Relaxed point defects in CdLi4Si2Te3Se4 (C2)

Each is one defect in a periodic cell, named by the atoms that it adds and removes. Nearby atoms may have rearranged, and its site needn't be the most stable one. Unless it was free, the lattice is the bulk crystal's, which may come from another functional.

Li in place of one Se atom (Cd4Li17Se15Si8Te12, charge +3), loosely relaxed in r2SCAN+rVV10:
56
Lattice="1.2318 6.0975 -9.1083 1.2318 -6.0975 -9.1083 -12.9774 0 -0.0868" pbc="T T T"
Li -1.784 0.277 -16.746
Se -3.636 -1.308 -16.192
Si -5.476 -0.1 -15.669
Se -7.29 -1.319 -15.041
Se -0.768 1.825 -14.977
Li -9.282 0.232 -14.885
Te -4.743 1.444 -13.759
Te 1.73 -1.557 -13.628
Li -6.348 -2.9 -13.289
Li -6.773 3.258 -13.131
Li -0.33 0.316 -12.967
Se -8.708 1.546 -12.819
Li -8.31 -1.211 -12.65
Se -2.199 -1.246 -12.431
Si -10.422 2.77 -11.999
Si -10.445 -3.063 -11.767
Si -4.015 -0.084 -11.821
Se -5.894 -1.304 -11.319
Se 0.642 1.811 -11.223
Se 0.752 -4.33 -11.077
Li -1.356 -2.916 -10.791
Li -7.599 0.487 -10.691
Li -1.33 3.298 -10.572
Te -9.383 4.327 -10.331
Te -3.278 -4.607 -10.006
Te -9.704 -1.414 -10.005
Te -3.237 1.44 -9.977
Cd 1.286 5.685 -9.7
Cd -5.501 -3.041 -9.264
Cd 1.168 0.26 -9.106
Cd -5.294 3.146 -9.142
Te -7.62 -4.785 -8.439
Te -1.053 -1.421 -8.433
Te -7.409 1.499 -8.261
Te -0.829 4.738 -8.217
Li -9.018 -2.64 -7.689
Li -9.365 3.292 -7.746
Li -3.139 0.251 -7.52
Se -4.92 -1.494 -7.148
Se -11.287 1.834 -7.139
Si -6.646 -0.162 -6.532
Si -0.155 3.013 -6.496
Si -0.711 -2.62 -6.381
Se -1.98 1.862 -5.936
Se -8.517 -1.183 -5.813
Li -10.232 0.55 -5.288
Li -3.859 3.384 -5.269
Li -3.975 -2.741 -5.135
Te -12.255 -1.587 -4.747
Te -5.727 1.327 -4.673
Li -1.435 0.454 -3.95
Se -3.187 -1.242 -3.281
Se -9.774 2.037 -3.324
Si -5.073 -0.168 -2.697
Se -6.891 -1.429 -2.213
Li -8.744 0.221 -1.885

Li in place of one Se atom (Cd4Li17Se15Si8Te12, charge -1), relaxed in r2SCAN+rVV10:
56
Lattice="1.2318 6.0975 -9.1083 1.2318 -6.0975 -9.1083 -12.9774 0 -0.0868" pbc="T T T"
Cd -9.65 0.215 -17.656
Li -1.561 0.205 -16.747
Se -3.495 -1.297 -16.237
Li 1.279 0.428 -15.863
Si -5.346 -0.116 -15.653
Se -0.53 1.863 -15.089
Se -7.054 -1.398 -14.995
Li -9.027 0.085 -14.819
Te -4.619 1.444 -13.718
Te 1.842 -1.608 -13.63
Li -0.263 0.331 -13.082
Li -6.757 3.295 -13.129
Li -6.584 -2.773 -13.001
Se -8.694 1.648 -12.872
Se -2.115 -1.259 -12.408
Si -10.366 2.906 -12
Si -3.908 -0.075 -11.757
Si -10.374 -3.123 -11.698
Se 0.786 1.697 -11.253
Se -5.767 -1.255 -11.188
Se 0.92 -4.406 -10.881
Li -7.817 0.262 -10.892
Li -1.084 -2.835 -10.669
Li -1.121 3.254 -10.729
Te -9.426 4.259 -10.145
Te -3.159 -4.606 -10.035
Te -3.139 1.525 -9.969
Te -9.609 -1.583 -9.856
Cd -5.295 -2.978 -9.157
Cd -5.3 3.149 -9.176
Cd 1.191 0.136 -9.116
Te -7.405 1.454 -8.374
Te -7.447 -4.606 -8.286
Te -0.97 -1.431 -8.324
Te -0.834 4.445 -8.287
Li -9.39 3.22 -7.618
Li -2.9 0.274 -7.495
Li -9.921 -3.171 -7.447
Se -4.818 -1.354 -7.076
Se -11.302 1.695 -7.047
Si 0.191 -2.97 -6.614
Si -6.698 -0.167 -6.576
Si -0.177 2.912 -6.425
Se -8.534 -1.311 -5.974
Se -1.948 1.747 -5.68
Li -3.749 -2.808 -5.265
Li -10.348 0.279 -5.162
Li -3.871 3.329 -5.239
Te -5.919 1.387 -4.653
Te 0.536 -1.465 -4.466
Li -1.401 0.386 -3.635
Se -3.312 -1.259 -3.323
Se -9.772 1.88 -3.309
Si -5.143 -0.121 -2.714
Se -6.992 -1.319 -2.161
Li -8.954 0.201 -1.636

Li in place of one Se atom (Cd4Li17Se15Si8Te12, charge -3), loosely relaxed in r2SCAN+rVV10:
56
Lattice="1.2318 6.0975 -9.1083 1.2318 -6.0975 -9.1083 -12.9774 0 -0.0868" pbc="T T T"
Li -1.274 -0.335 -16.185
Si -5.394 -0.2 -15.63
Se -7.241 -1.279 -14.92
Li -9.414 0.183 -14.533
Te 0.914 -0.815 -14.434
Te -4.475 1.265 -13.73
Li -6.608 -2.896 -13.106
Li -6.76 3.204 -13.101
Se -8.568 1.633 -12.559
Se -2.083 -1.513 -12.219
Si -10.26 -3.007 -12.117
Si -10.338 2.883 -11.907
Li 0.706 -1.116 -11.749
Si -3.867 -0.292 -11.704
Se 0.749 -4.279 -11.344
Se 0.865 1.543 -11.315
Se -5.753 -1.449 -11.201
Li -1.183 2.938 -11.22
Li -7.729 0.088 -10.763
Li -1.314 -3.068 -10.308
Te -9.661 4.487 -10.082
Te -3.101 1.368 -10.003
Te -9.618 -1.568 -9.919
Cd 1.089 -5.918 -9.303
Cd -5.204 3.101 -9.259
Cd -5.269 -3.112 -9.141
Cd -11.483 0.354 -8.976
Te -0.954 4.33 -8.907
Te -2.94 -4.365 -8.644
Te -7.403 -4.762 -8.355
Te -7.432 1.554 -8.449
Te -0.615 -1.366 -8.222
Li -9.268 -2.808 -7.578
Li -2.79 0.102 -7.603
Li -9.314 3.367 -7.645
Se -11.194 -4.361 -7.33
Se -4.904 -1.27 -7.155
Se -4.834 4.603 -7.056
Se -11.293 2.06 -6.903
Si -0.307 3.233 -6.72
Si -6.624 0.088 -6.564
Si -0.152 -3.274 -6.47
Li -2.783 -2.926 -6.226
Se -1.981 1.862 -6.045
Se -8.379 -1.159 -5.863
Li -3.825 3.267 -5.169
Li -10.244 0.448 -5.113
Li -5.393 -1.944 -4.712
Te -12.117 -1.638 -4.706
Te -5.773 1.427 -4.595
Li -1.249 0.282 -4.132
Se -3.106 -1.528 -3.853
Se -9.605 1.731 -3.09
Si -4.636 -0.123 -2.626
Se -6.674 -1.489 -2.319
Li -8.703 -0.084 -1.672

Li in place of one Se atom (Cd4Li17Se15Si8Te12, charge +2, atomic moments summing to 0.5 μB), loosely relaxed in r2SCAN+rVV10:
56
Lattice="1.2318 6.0975 -9.1083 1.2318 -6.0975 -9.1083 -12.9774 0 -0.0868" pbc="T T T"
Li -1.705 0.273 -16.665
Se -3.658 -1.274 -16.206
Si -5.471 -0.023 -15.688
Se -7.339 -1.183 -15.08
Se -0.804 1.852 -14.953
Li -9.355 0.431 -14.897
Te -4.696 1.502 -13.771
Te 1.745 -1.533 -13.671
Li -6.405 -2.844 -13.383
Li -6.734 3.306 -13.126
Li -0.339 0.352 -13.02
Se -8.66 1.615 -12.787
Li -8.345 -1.082 -12.698
Se -2.183 -1.246 -12.437
Si -10.396 2.845 -11.982
Si -10.409 -3.046 -11.821
Si -3.987 -0.062 -11.849
Se -5.874 -1.285 -11.373
Se 0.768 -4.301 -11.157
Se 0.713 1.766 -11.216
Li -1.3 -2.836 -10.715
Li -7.549 0.509 -10.687
Li -1.276 3.244 -10.652
Te -9.38 4.348 -10.235
Te -9.637 -1.415 -10.055
Te -3.238 -4.584 -9.967
Te -3.218 1.438 -9.979
Cd -5.435 -2.967 -9.28
Cd -5.271 3.167 -9.163
Cd 1.157 0.178 -9.112
Te -7.574 -4.672 -8.453
Te -0.927 -1.527 -8.345
Te -7.405 1.545 -8.256
Te -0.824 4.697 -8.291
Li -9.096 -2.613 -7.682
Li -9.387 3.289 -7.683
Li -2.943 0.177 -7.55
Se -4.876 -1.411 -7.164
Se -11.281 1.789 -7.131
Si -0.248 -3.072 -6.498
Si -6.62 -0.113 -6.535
Si -0.128 3.014 -6.535
Se -1.978 1.899 -5.962
Se -8.481 -1.16 -5.829
Li -3.856 3.416 -5.287
Li -3.885 -2.659 -5.195
Li -10.356 0.406 -5.242
Te -12.345 -1.589 -4.683
Te -5.731 1.38 -4.655
Li -1.441 0.433 -4.001
Se -9.763 2.027 -3.399
Se -3.214 -1.209 -3.267
Si -5.077 -0.113 -2.67
Se -6.913 -1.357 -2.191
Li -8.812 0.251 -1.862
Cd 0.053 -0.347 -0.614

Li in place of one Se atom (Cd4Li17Se15Si8Te12, charge -2, atomic moments summing to 0.5 μB), loosely relaxed in r2SCAN+rVV10:
56
Lattice="1.2318 6.0975 -9.1083 1.2318 -6.0975 -9.1083 -12.9774 0 -0.0868" pbc="T T T"
Cd -9.692 0.248 -17.67
Li -1.544 0.187 -16.816
Se -3.469 -1.3 -16.217
Li 1.216 0.38 -15.872
Si -5.326 -0.126 -15.623
Se -0.618 1.886 -15.152
Se -7.044 -1.39 -14.964
Li -9.042 0.117 -14.897
Te 1.838 -1.397 -13.828
Te -4.604 1.441 -13.691
Li -0.254 0.329 -13.177
Li -6.747 3.288 -13.106
Li -6.654 -2.818 -12.967
Se -8.666 1.627 -12.877
Se -2.097 -1.258 -12.379
Si -10.35 2.878 -12.014
Si -3.9 -0.086 -11.734
Si -10.44 -3.217 -11.62
Se 0.808 1.646 -11.288
Se -5.775 -1.256 -11.187
Li -7.894 0.195 -10.86
Li -1.103 3.223 -10.826
Se 0.859 -4.567 -10.746
Li -1.032 -2.873 -10.65
Te -3.174 -4.588 -10.058
Te -9.457 4.237 -10.143
Te -3.119 1.528 -9.959
Te -9.611 -1.658 -9.729
Cd -5.312 -2.977 -9.153
Cd -11.717 0.135 -9.184
Cd -5.282 3.14 -9.152
Te -7.42 1.474 -8.376
Te -0.826 4.465 -8.441
Te -0.952 -1.409 -8.332
Te -7.433 -4.619 -8.246
Li -9.404 3.259 -7.601
Li -2.854 0.305 -7.454
Li -9.919 -3.197 -7.401
Se -4.814 -1.316 -7.095
Se -11.312 1.748 -7.053
Si 0.152 -3.01 -6.635
Si -6.701 -0.144 -6.574
Si -0.158 3.057 -6.476
Se -8.518 -1.29 -5.926
Se -1.905 1.84 -5.693
Li -3.786 -2.786 -5.295
Li -3.853 3.34 -5.211
Li -10.344 0.337 -5.14
Te -5.918 1.409 -4.652
Te 0.544 -1.497 -4.489
Li -1.365 0.419 -3.651
Se -3.307 -1.234 -3.374
Se -9.755 1.795 -3.189
Si -5.138 -0.113 -2.729
Se -6.967 -1.334 -2.151
Li -8.941 0.139 -1.572

Li in place of one Te atom (Cd4Li17Se16Si8Te11, charge +1), relaxed in r2SCAN+rVV10:
56
Lattice="1.2318 6.0975 -9.1083 1.2318 -6.0975 -9.1083 -12.9774 0 -0.0868" pbc="T T T"
Cd -10.494 0.023 -18.222
Li -1.583 0.207 -16.542
Se -3.554 -1.287 -16.193
Si -5.39 -0.107 -15.556
Se -0.773 1.925 -15.005
Se -7.192 -1.288 -14.944
Li -2.605 -2.581 -14.348
Li -9.056 0.295 -14.347
Te 1.817 -1.533 -13.6
Te -4.566 1.345 -13.583
Li -0.312 0.306 -13.16
Li -6.59 3.326 -13.065
Li -6.74 -2.765 -12.991
Se -8.519 1.806 -12.435
Li -1.66 -3.996 -12.2
Se -1.993 -1.378 -12.124
Si -10.353 3.042 -12.028
Si -10.491 -3.055 -11.728
Si -3.884 -0.204 -11.644
Se 0.745 1.843 -11.403
Se -5.735 -1.392 -11.11
Se 0.64 -4.264 -11.023
Li -7.718 0.147 -10.7
Li -1.209 3.277 -10.712
Te -9.662 4.493 -10.075
Te -3.061 1.418 -9.89
Te -3.122 -4.579 -9.815
Te -9.749 -1.561 -9.825
Li -0.882 -2.548 -9.747
Cd -11.291 0.685 -9.386
Cd -5.21 3.122 -9.134
Cd -5.286 -2.964 -8.981
Te -7.345 1.483 -8.305
Te -0.952 4.464 -8.25
Te -7.414 -4.595 -8.207
Li -9.321 3.264 -7.591
Li -9.46 -2.909 -7.383
Li -2.871 0.28 -7.417
Se -11.373 -4.507 -7.063
Se -11.305 1.73 -6.996
Si -0.253 -3.043 -6.912
Se -4.734 -1.31 -6.944
Si -6.563 -0.045 -6.461
Si -0.155 3.004 -6.394
Se -8.378 -1.184 -5.821
Se -1.936 1.798 -5.655
Li -3.826 -2.728 -5.06
Li -10.268 0.322 -5.143
Te -12.242 -1.615 -4.908
Te -5.865 1.528 -4.503
Li -1.052 0.171 -3.876
Se -3.234 -1.071 -3.227
Se -9.914 1.855 -3.189
Si -5.113 -0.021 -2.573
Se -6.915 -1.292 -2.072
Li -8.917 0.213 -1.524

Li in place of one Te atom (Cd4Li17Se16Si8Te11, charge +3), loosely relaxed in r2SCAN+rVV10:
56
Lattice="1.2318 6.0975 -9.1083 1.2318 -6.0975 -9.1083 -12.9774 0 -0.0868" pbc="T T T"
Li -1.538 0.217 -16.688
Se -3.513 -1.247 -16.23
Si -5.393 -0.116 -15.671
Se -0.698 2.018 -15.081
Se -7.152 -1.31 -14.991
Li -2.695 -2.563 -14.328
Li -8.972 0.193 -14.244
Te -4.634 1.489 -13.784
Te -11.087 -1.619 -13.661
Li -6.592 -2.772 -13.066
Li -0.19 0.298 -13.144
Li -6.603 3.334 -13.008
Se -8.458 1.74 -12.375
Se -2.07 -1.151 -12.316
Li -1.317 -3.548 -11.97
Si -3.964 0.01 -11.849
Si -10.233 2.94 -11.762
Si -10.372 -3.191 -11.748
Se 0.802 1.802 -11.323
Se -5.662 -1.34 -11.201
Se 0.833 -4.49 -11.108
Li -7.679 0.072 -10.654
Li -1.163 3.24 -10.65
Te -3.11 1.474 -9.959
Te -3.055 -4.5 -9.917
Te -9.677 -1.67 -9.85
Te -9.517 4.403 -9.881
Li -2.973 -1.548 -9.829
Cd -11.319 0.467 -9.36
Cd -5.39 -3.101 -9.092
Cd -5.258 3.171 -9.143
Cd 1.234 5.953 -9.133
Te -7.482 -4.69 -8.362
Te -7.333 1.443 -8.302
Te -0.926 4.442 -8.215
Li -9.265 -2.878 -7.419
Li -9.375 3.076 -7.435
Li -3.426 0.775 -7.315
Se -11.201 -4.51 -7.114
Se -4.673 -1.388 -7.11
Se -11.427 1.555 -6.987
Si -6.517 -0.135 -6.534
Si -0.167 2.957 -6.353
Si 0.155 -3.505 -5.995
Se -8.305 -1.27 -5.833
Se -2.006 1.882 -5.583
Li -10.041 0.394 -5.234
Li -3.861 -2.604 -5.058
Te -12.101 -1.609 -4.648
Te -5.793 1.43 -4.606
Li -1.202 0.144 -3.956
Se -3.2 -1.162 -3.167
Se -9.734 1.839 -3.25
Si -5.058 -0.029 -2.626
Se -6.864 -1.284 -2.104
Li -8.895 0.121 -1.657

Li in place of one Te atom (Cd4Li17Se16Si8Te11, charge -1), relaxed in r2SCAN+rVV10:
56
Lattice="1.2318 6.0975 -9.1083 1.2318 -6.0975 -9.1083 -12.9774 0 -0.0868" pbc="T T T"
Li -1.503 0.251 -16.526
Se -3.54 -1.307 -16.248
Si -5.372 -0.093 -15.665
Se -7.189 -1.207 -14.962
Se -0.578 2.01 -14.978
Li -9.02 0.493 -14.332
Te -11.1 -1.66 -13.778
Te -4.606 1.433 -13.736
Li -6.705 -2.815 -13.072
Li -0.102 0.427 -13.067
Li -6.618 3.302 -13.138
Se -2.023 -1.189 -12.505
Se -8.471 1.907 -12.354
Si -10.35 -3.22 -11.875
Si -10.244 3.345 -11.94
Si -3.862 -0.1 -11.812
Se 0.846 -4.505 -11.206
Se -5.664 -1.366 -11.238
Se 0.892 1.883 -11.223
Li -1.104 -2.905 -10.903
Li -7.647 0.188 -10.776
Li -1.169 3.17 -10.557
Te -9.631 -1.594 -10.092
Te -3.027 -4.661 -9.979
Te -3.19 1.462 -9.963
Te -9.468 4.433 -9.725
Cd 1.112 0.106 -9.258
Cd -5.338 3.107 -9.164
Cd -11.51 -6.003 -9.072
Cd -5.123 -2.961 -9.137
Te -0.938 -1.639 -8.573
Te -7.283 -4.593 -8.377
Te -7.429 1.442 -8.296
Te -0.798 4.562 -8.264
Li -9.253 -2.853 -7.671
Li -2.77 0.093 -7.628
Li -9.426 3.086 -7.359
Se -11.213 -4.261 -7.121
Se -4.799 -1.321 -7.034
Se -11.388 1.482 -7.023
Si 0.088 -2.725 -6.469
Si -6.665 -0.124 -6.5
Si -0.129 2.898 -6.5
Se -2.051 1.837 -5.963
Se -8.494 -1.268 -5.878
Li -3.901 3.385 -5.263
Li -3.836 -2.801 -5.243
Li -10.85 -0.252 -5.039
Te -5.85 1.406 -4.573
Li -0.771 -2.605 -4.059
Li -1.808 0.623 -3.86
Se -9.835 1.647 -3.457
Se -3.268 -1.34 -3.272
Si -5.093 -0.131 -2.645
Se -6.937 -1.341 -2.152
Li -8.955 0.146 -1.611

Li in place of one Te atom (Cd4Li17Se16Si8Te11, charge -3), relaxed in r2SCAN+rVV10:
56
Lattice="1.2318 6.0975 -9.1083 1.2318 -6.0975 -9.1083 -12.9774 0 -0.0868" pbc="T T T"
Cd -10.394 0.006 -18.27
Li -1.613 0.126 -16.605
Si -5.403 -0.093 -15.644
Se -7.211 -1.265 -14.989
Se -0.775 1.778 -14.999
Li -9.001 0.415 -14.269
Te 1.833 -1.557 -13.657
Te -4.698 1.46 -13.729
Li -6.58 -2.738 -13.039
Li -0.21 0.423 -13.014
Se -2.107 -1.21 -12.463
Se -8.448 1.76 -12.247
Si -10.34 3.101 -12
Si -10.375 -3.163 -11.877
Si -3.934 -0.076 -11.798
Se 0.843 -4.534 -11.302
Se -5.708 -1.342 -11.164
Se 0.863 1.705 -11.151
Li -1.162 -2.963 -10.878
Li -1.135 3.129 -10.756
Li -7.709 0.133 -10.569
Te -9.644 -1.707 -9.977
Te -3.256 1.562 -10.026
Te -3.068 -4.712 -9.918
Te -9.515 4.443 -9.88
Cd 1.189 0.037 -9.13
Cd -5.602 2.967 -9.134
Cd -5.037 -2.905 -9.018
Te -0.846 -1.765 -8.526
Te -0.932 4.503 -8.37
Te -7.309 -4.51 -8.293
Te -7.466 1.159 -8.039
Li -2.482 0.21 -7.787
Li -9.581 -3.04 -7.553
Li -9.35 3.165 -7.595
Se -4.364 -1.219 -7.159
Se -4.869 4.719 -7.154
Se -11.428 -4.563 -7.059
Se -11.406 1.686 -7.058
Si -0.166 3.029 -6.498
Si -0.129 -3.001 -6.309
Si -6.524 -0.649 -6.259
Se -9.546 -1.337 -5.883
Se -2.036 1.879 -5.948
Li -9.494 0.98 -5.61
Li -3.814 -2.77 -5.306
Li -3.979 3.346 -5.226
Li -11.735 -1.448 -4.919
Te -5.859 1.381 -4.552
Li -8.205 -2.565 -4.234
Li -1.765 0.484 -3.955
Se -3.347 -1.308 -3.285
Se -9.732 1.824 -3.315
Si -5.172 -0.125 -2.629
Se -7.013 -1.385 -2.158
Li -8.929 0.18 -1.56

Li in place of one Te atom (Cd4Li17Se16Si8Te11, charge +2, atomic moments summing to 0.5 μB), loosely relaxed in r2SCAN+rVV10:
56
Lattice="1.2318 6.0975 -9.1083 1.2318 -6.0975 -9.1083 -12.9774 0 -0.0868" pbc="T T T"
Cd 2.426 -0.004 -18.197
Li -1.594 0.216 -16.55
Se -3.554 -1.286 -16.231
Si -5.386 -0.109 -15.59
Se -7.18 -1.285 -14.951
Se -0.763 1.956 -14.972
Li -9.02 0.253 -14.268
Te 1.811 -1.534 -13.601
Te -4.552 1.349 -13.628
Li -0.302 0.269 -13.096
Li -6.557 3.307 -13.052
Li -6.753 -2.757 -12.994
Se -8.486 1.793 -12.386
Se -2.027 -1.4 -12.205
Si -10.296 3.024 -11.917
Si -10.501 -3.063 -11.734
Si -3.899 -0.198 -11.685
Se 0.764 1.866 -11.382
Se 0.618 -4.279 -11.053
Se -5.747 -1.376 -11.132
Li -7.719 0.124 -10.661
Li -1.197 3.306 -10.71
Li -1.067 -2.582 -10.073
Te -9.627 4.508 -10.005
Te -3.049 1.429 -9.95
Te -3.15 -4.556 -9.802
Te -9.774 -1.576 -9.823
Cd -11.297 0.665 -9.382
Cd -5.214 3.106 -9.152
Cd -5.324 -2.934 -9
Te -7.339 1.47 -8.29
Te -7.423 -4.603 -8.241
Te -0.972 4.487 -8.246
Li -9.313 3.238 -7.552
Li -9.366 -2.872 -7.38
Li -3.062 0.437 -7.448
Se -11.268 -4.53 -7.076
Se -11.332 1.727 -7.008
Se -4.732 -1.319 -6.945
Si -0.056 -3.213 -6.487
Si -6.56 -0.059 -6.449
Si -0.166 3.013 -6.4
Se -8.367 -1.194 -5.787
Se -1.951 1.804 -5.684
Li -3.865 3.507 -5.284
Li -10.176 0.404 -5.206
Li -3.853 -2.654 -5.01
Te -12.149 -1.586 -4.794
Te -5.876 1.533 -4.5
Li -1.071 0.184 -3.93
Se -3.224 -1.03 -3.203
Se -9.924 1.85 -3.195
Li -2.967 2.011 -3.191
Si -5.129 -0.01 -2.564
Se -6.913 -1.297 -2.075
Li -8.9 0.216 -1.556

Li in place of one Si atom (Cd4Li17Se16Si7Te12, charge -3), loosely relaxed in r2SCAN+rVV10:
56
Lattice="1.2318 6.0975 -9.1083 1.2318 -6.0975 -9.1083 -12.9774 0 -0.0868" pbc="T T T"
Li -1.566 0.055 -16.643
Si -5.366 -0.145 -15.633
Se -1.127 1.767 -15.11
Se -7.127 -1.368 -14.97
Li -8.979 0.243 -14.356
Te 1.836 -1.588 -13.661
Te -4.775 1.38 -13.655
Li -0.354 0.469 -13.258
Li -6.745 3.38 -13.134
Li -6.629 -2.751 -12.967
Se -2.124 -1.24 -12.435
Se -8.513 1.802 -12.406
Si -10.356 3.025 -11.883
Si -10.413 -3.127 -11.806
Si -3.922 -0.113 -11.746
Se 0.823 1.704 -11.282
Se 0.78 -4.394 -11.161
Se -5.686 -1.385 -11.074
Li -7.708 0.122 -10.759
Li -1.114 3.216 -10.817
Li -1.135 -2.763 -10.689
Te -3.021 -4.685 -9.96
Te -9.678 -1.567 -9.984
Te -3.19 1.571 -10.019
Te -9.558 4.433 -9.937
Cd -5.366 3.17 -9.257
Cd 0.994 0.054 -9.178
Cd -11.552 -5.965 -9.068
Cd -5.006 -3.011 -8.952
Te -0.982 -1.56 -8.364
Te -7.418 1.467 -8.375
Te -0.81 4.46 -8.364
Te -7.258 -4.605 -8.321
Li -9.39 -2.967 -7.611
Li -2.725 0.25 -7.648
Li -9.377 3.185 -7.547
Se -11.292 1.656 -7.101
Se -4.8 4.698 -7.123
Se -11.098 -4.558 -7.038
Se -4.738 -1.216 -6.999
Li -0.207 -3.381 -6.532
Si -6.624 -0.056 -6.54
Si -0.103 2.945 -6.491
Se -8.451 -1.217 -5.957
Se -1.926 1.806 -5.818
Li -3.967 -2.832 -5.171
Li -10.414 0.24 -5.163
Li -3.825 3.342 -5.243
Te -12.296 -1.635 -4.641
Te -5.881 1.496 -4.601
Li -1.245 0.216 -3.948
Se -3.304 -1.227 -3.358
Se -9.794 1.839 -3.331
Si -5.087 -0.056 -2.691
Se -6.982 -1.242 -2.199
Li -8.986 0.211 -1.603

Li in place of one Si atom (Cd4Li17Se16Si7Te12, charge -2, atomic moments summing to 0.6 μB), loosely relaxed in r2SCAN+rVV10:
56
Lattice="1.2318 6.0975 -9.1083 1.2318 -6.0975 -9.1083 -12.9774 0 -0.0868" pbc="T T T"
Li -1.574 0.127 -16.749
Se -3.504 -1.376 -16.186
Si -5.335 -0.145 -15.633
Se -7.095 -1.362 -14.967
Li -8.966 0.22 -14.363
Te -11.12 -1.62 -13.768
Te -4.719 1.42 -13.679
Li -0.251 0.658 -13.423
Li -6.767 3.354 -13.137
Li -6.619 -2.748 -12.968
Se -2.006 -1.089 -12.486
Se -8.531 1.76 -12.406
Si -10.418 -3.131 -11.788
Si -3.866 -0.058 -11.752
Si -10.361 2.971 -11.836
Se 0.798 1.644 -11.263
Se 0.779 -4.398 -11.134
Se -5.622 -1.36 -11.119
Li -1.157 -2.799 -10.81
Li -1.081 3.232 -10.769
Li -7.699 0.103 -10.741
Te -3.039 -4.688 -10.059
Te -3.127 1.56 -9.967
Te -9.711 -1.577 -9.945
Te -9.574 4.394 -9.902
Cd -5.31 3.156 -9.188
Cd -11.558 -5.999 -9.075
Cd 0.967 -0.05 -9.112
Cd -5.025 -3.015 -9.007
Te -1.212 -1.658 -8.38
Te -7.429 1.486 -8.374
Te -7.242 -4.641 -8.34
Te -0.821 4.478 -8.326
Li -9.326 -2.997 -7.592
Li -2.845 0.257 -7.542
Li -9.409 3.153 -7.505
Se -11.052 -4.582 -7.059
Se -11.354 1.592 -7.101
Se -4.822 -1.23 -7.023
Si -6.688 -0.056 -6.538
Si -0.138 2.921 -6.478
Li 0.008 -3.308 -6.448
Se -2.302 -4.037 -6.297
Se -8.511 -1.214 -5.941
Se -1.955 1.793 -5.774
Li -4.005 -2.746 -5.207
Li -3.828 3.345 -5.163
Li -10.432 0.249 -5.123
Te -5.902 1.466 -4.596
Te -12.316 -1.616 -4.548
Li -1.285 0.221 -3.897
Se -3.302 -1.27 -3.357
Se -9.789 1.852 -3.303
Si -5.117 -0.122 -2.723
Se -6.98 -1.319 -2.178
Li -8.988 0.155 -1.619

Cd in place of one Se atom (Cd5Li16Se15Si8Te12, charge +2), relaxed in r2SCAN+rVV10:
56
Lattice="1.2318 6.0975 -9.1083 1.2318 -6.0975 -9.1083 -12.9774 0 -0.0868" pbc="T T T"
Cd -0.899 0.749 -16.376
Se -3.276 -1.054 -16.196
Si -5.25 0.047 -15.653
Se -6.94 -1.289 -15.065
Li -8.927 0.198 -14.5
Li -2.623 -2.594 -14.281
Te -11.057 -1.556 -13.765
Te -4.646 1.553 -13.643
Li -6.699 -2.599 -12.951
Li -0.11 0.257 -13.01
Li -6.737 3.413 -12.909
Se -8.578 1.722 -12.547
Se -2.088 -1.09 -12.374
Si -10.413 2.818 -11.881
Si -10.351 -3.102 -11.802
Si -3.903 0.045 -11.699
Se 0.792 -4.363 -11.27
Se -5.718 -1.178 -11.123
Se 0.771 1.586 -11.123
Li -1.075 -2.747 -10.776
Li -1.08 3.181 -10.765
Li -7.746 0.258 -10.71
Te -9.539 4.42 -10.134
Te -3.145 -4.342 -9.904
Te -9.603 -1.595 -9.938
Te -3.127 1.6 -9.853
Li -3.197 4.863 -9.528
Cd -11.47 -5.952 -9.346
Cd -5.338 -2.753 -8.995
Cd 1.206 -0.031 -8.993
Cd -5.344 3.086 -8.893
Te -7.382 -4.535 -8.32
Te -0.967 -1.681 -8.258
Te -0.674 4.555 -8.332
Te -7.481 1.5 -8.244
Li -9.43 3.309 -7.579
Li -9.331 -2.795 -7.451
Li -2.787 0.22 -7.505
Se -11.216 -4.443 -7.191
Se -11.321 1.685 -7.056
Se -4.808 -1.167 -6.914
Si -0.268 -3.503 -6.618
Si -6.689 0.006 -6.389
Si -0.123 2.953 -6.408
Se -2.022 1.924 -5.846
Se -8.466 -1.181 -5.738
Li -10.507 0.222 -5.135
Li -4.192 -2.436 -4.882
Te 0.339 -1.917 -4.628
Te -5.921 1.627 -4.525
Li -1.381 0.334 -4.035
Se -9.78 1.864 -3.375
Se -3.294 -1.028 -3.05
Si -5.182 0.138 -2.614
Se -6.87 -1.224 -1.951
Li -8.907 0.272 -1.651

Cd in place of one Se atom (Cd5Li16Se15Si8Te12, charge +4), loosely relaxed in r2SCAN+rVV10:
56
Lattice="1.2318 6.0975 -9.1083 1.2318 -6.0975 -9.1083 -12.9774 0 -0.0868" pbc="T T T"
Se -3.386 -1.359 -16.218
Si -5.335 -0.232 -15.705
Se -7.086 -1.465 -15.15
Cd -0.902 -0.69 -15.014
Se -1.021 2.033 -14.823
Li -8.945 -0.071 -14.365
Te -4.688 1.356 -13.783
Te -11.12 -1.593 -13.687
Li -6.574 -2.854 -13.169
Li -6.694 3.327 -13.097
Se -8.54 1.636 -12.672
Se -1.981 -1.265 -12.546
Li -0.971 1.091 -12.407
Si -3.881 -0.139 -11.884
Si -10.259 2.814 -11.879
Si -10.283 -3.107 -11.751
Se -5.691 -1.358 -11.357
Se -5.448 4.599 -11.287
Se 0.85 -4.327 -11.123
Se 0.84 1.873 -10.995
Li -1.197 -2.948 -10.832
Li -7.632 0.184 -10.798
Li -1.173 3.429 -10.523
Te -9.248 4.401 -10.227
Te -2.936 1.329 -10.068
Te -3.011 -4.669 -9.883
Te -9.538 -1.59 -9.912
Cd -5.167 -2.901 -9.313
Cd -5.039 3.023 -9.204
Cd -11.579 0.104 -9.131
Te -7.225 -4.777 -8.459
Te -0.894 -1.536 -8.407
Te -7.164 1.423 -8.391
Te -0.591 4.719 -8.161
Li -9.173 3.128 -7.804
Li -8.966 -2.909 -7.611
Li -2.917 0.219 -7.523
Li -4.185 -4.894 -7.426
Se -4.736 -1.435 -7.088
Se -11.088 1.696 -7.08
Si -6.536 -0.154 -6.548
Si 0.1 2.932 -6.459
Si -0.62 -2.683 -6.327
Se -1.831 1.877 -5.977
Se -8.379 -1.26 -5.908
Li -10.123 0.375 -5.23
Li -3.921 3.115 -5.22
Li -4.212 -2.512 -4.921
Te -12.176 -1.651 -4.704
Te -5.821 1.335 -4.565
Li -1.259 0.454 -4.001
Se -3.041 -1.149 -3.253
Se -9.724 1.852 -3.303
Si -4.941 -0.12 -2.632
Li -8.562 0.154 -1.858
Cd -12.697 -0.218 -0.591
